Relaxed point defects in Tl2ThI6 (C2/c)

Each is one defect in a periodic cell, named by the atoms that it adds and removes. Nearby atoms may have rearranged, and its site needn't be the most stable one. Unless it was free, the lattice is the bulk crystal's, which may come from another functional.

Te in place of one I atom (I35TeTh6Tl12, charge -1), relaxed in r2SCAN+rVV10:
54
Lattice="-4.6567 -7.8786 -9.5574 4.6567 -7.8786 9.5574 -9.1061 0 10.0684" pbc="T T T"
Th -4.572 -7.08 -7.224
I -5.126 -9.681 -5.264
I -4.171 -6.056 -4.181
I -2.499 -11.152 -2.789
I -7.447 -7.624 -2.83
Th -4.537 -8.715 -2.294
I -2.115 -3.321 -1.977
I -1.666 -7.549 -1.643
I -10.87 -7.55 -1.403
I -0.462 -13.877 -0.617
I -5.031 -6.058 -0.378
Tl -3.966 -13.245 -0.079
Tl -0.412 -10.354 0.027
Tl -8.655 -5.45 0.233
I -4.054 -9.688 0.697
I -7.439 -8.225 1.965
I -2.658 -4.451 2.218
I -7.179 -12.514 2.309
Th -4.608 -7.042 2.623
I -1.819 -12.325 2.759
I -6.597 -4.583 3.075
I -1.668 -8.036 3.153
I -10.81 -8.212 3.684
I -4.925 -9.746 4.445
Tl 0.605 -10.321 4.543
Tl -0.249 -5.313 4.899
Tl -8.534 -10.432 4.951
Tl -3.979 -2.494 4.98
Tl -5.172 -13.388 5.211
Tl -9.724 -5.412 5.469
I -4.011 -6.094 5.612
I 1.682 -7.612 6.552
I -7.411 -7.681 6.693
I -2.513 -11.199 7.062
I -7.183 -3.371 7.217
Th -4.525 -8.738 7.465
I -1.787 -3.388 7.662
I -6.51 -11.231 7.893
I -1.682 -7.578 8.227
I -5.128 -6.125 9.341
Tl -0.421 -10.323 9.889
Tl -8.944 -5.052 10.159
Tl -5.478 -2.378 10.178
I -4.064 -9.747 10.475
Te -8.652 -1.748 10.621
I 1.734 -8.026 11.445
I -7.406 -8.184 11.726
I -6.948 -12.522 11.969
Th -4.525 -7.087 12.323
I -6.53 -4.588 12.795
I -1.66 -8.241 13.017
I -5.011 -9.722 14.244
I -4.072 -6.076 15.302
Th -4.483 -8.738 17.279

Te in place of one I atom (I35TeTh6Tl12, charge +1), relaxed in r2SCAN+rVV10:
54
Lattice="-4.6567 -7.8786 -9.5574 4.6567 -7.8786 9.5574 -9.1061 0 10.0684" pbc="T T T"
Th -4.862 -6.949 -7.138
I -5.055 -9.613 -5.266
I -3.763 -6.137 -4.2
I -7.374 -7.552 -2.918
I -2.458 -11.018 -2.769
Th -4.5 -8.639 -2.251
I -10.792 -7.709 -1.421
I -1.757 -7.452 -1.257
I -1.876 -3.003 -1.263
I -0.422 -13.865 -0.584
I -5.161 -6.01 -0.323
Tl -0.487 -10.291 0.111
Tl -8.792 -5.388 0.179
I -4.315 -9.684 0.75
I -7.058 -12.563 2.242
I -7.632 -8.06 2.246
I -2.696 -4.486 2.347
I -11.232 -8.466 2.447
Th -4.615 -7.019 2.635
I -2.018 -12.334 2.959
I -6.589 -4.49 3.074
I -1.741 -8.138 3.193
I -5.053 -9.737 4.49
Tl 0.484 -10.363 4.654
Tl -8.532 -10.371 4.95
Tl -0.49 -5.41 4.952
Tl -4.098 -2.517 5.041
Tl -5.03 -13.32 5.139
Tl -9.176 -5.391 5.093
I -4.192 -6.123 5.642
I 1.76 -7.578 6.506
I -7.535 -7.763 6.961
I -2.565 -11.243 7.065
I -7.211 -3.417 7.22
Th -4.566 -8.804 7.479
I -1.809 -3.384 7.597
I -6.527 -11.309 7.894
I -1.688 -7.632 8.09
I -5.049 -6.134 9.346
Tl 0.641 -5.394 9.353
Tl -4.483 -2.679 9.782
Tl -0.629 -10.311 10.006
Tl -8.417 -5.343 10.021
I -4.118 -9.745 10.501
Te -8.794 -1.843 10.635
I 1.629 -8.035 11.347
I -7.426 -8.144 11.844
I -7.096 -12.459 12.107
Th -4.508 -7.074 12.346
I -6.379 -4.525 12.734
I -1.695 -8.274 13.087
I -5.058 -9.774 14.302
I -3.98 -6.016 15.287
Th -4.394 -8.624 17.166

Te in place of one I atom (I35TeTh6Tl12, atomic moments summing to 0.6 μB), relaxed in r2SCAN+rVV10:
54
Lattice="-4.6567 -7.8786 -9.5574 4.6567 -7.8786 9.5574 -9.1061 0 10.0684" pbc="T T T"
Th -4.633 -6.96 -7.196
I -5.285 -9.542 -5.262
I -4.221 -6.026 -4.139
I -2.526 -11.059 -2.854
I -7.576 -7.657 -2.707
Th -4.604 -8.68 -2.282
I -2.121 -3.223 -1.984
I -1.708 -7.504 -1.628
I -10.926 -7.708 -1.052
I -0.436 -13.757 -0.638
I -5.064 -6.059 -0.354
Tl -0.516 -10.202 0.182
Tl -8.688 -5.43 0.237
I -4.122 -9.733 0.675
I -7.474 -8.225 1.969
I -2.714 -4.458 2.24
I -7.13 -12.43 2.283
Th -4.622 -7.071 2.62
I -2.157 -12.556 2.846
I -1.658 -8.088 3.054
I -6.646 -4.637 3.157
I -10.896 -8.146 3.522
I -4.968 -9.745 4.452
Tl 0.618 -10.243 4.672
Tl -0.286 -5.218 4.791
Tl -4.91 -13.282 5.08
Tl -8.607 -10.391 5.095
Tl -4.242 -2.572 5.119
Tl -9.72 -5.419 5.524
I -3.979 -6.153 5.589
I 1.806 -7.458 6.349
I -7.407 -7.646 6.774
I -2.587 -11.304 7.046
I -7.244 -3.423 7.372
Th -4.529 -8.785 7.467
I -1.812 -3.42 7.616
I -6.518 -11.239 7.935
I -1.589 -7.744 8.073
I -4.965 -6.131 9.325
Tl 0.667 -5.425 9.314
Tl -0.621 -10.424 9.961
Tl -5.06 -2.637 10.176
Tl -8.95 -5.188 10.255
I -4.06 -9.761 10.483
Te -8.784 -1.738 10.681
I 1.937 -8.296 10.897
I -7.322 -8.114 11.805
I -7.132 -12.333 12.124
Th -4.389 -7.065 12.309
I -1.403 -8.129 12.743
I -6.411 -4.548 12.805
I -4.771 -9.697 14.228
I -3.77 -6.109 15.278
Th -4.486 -8.675 17.24
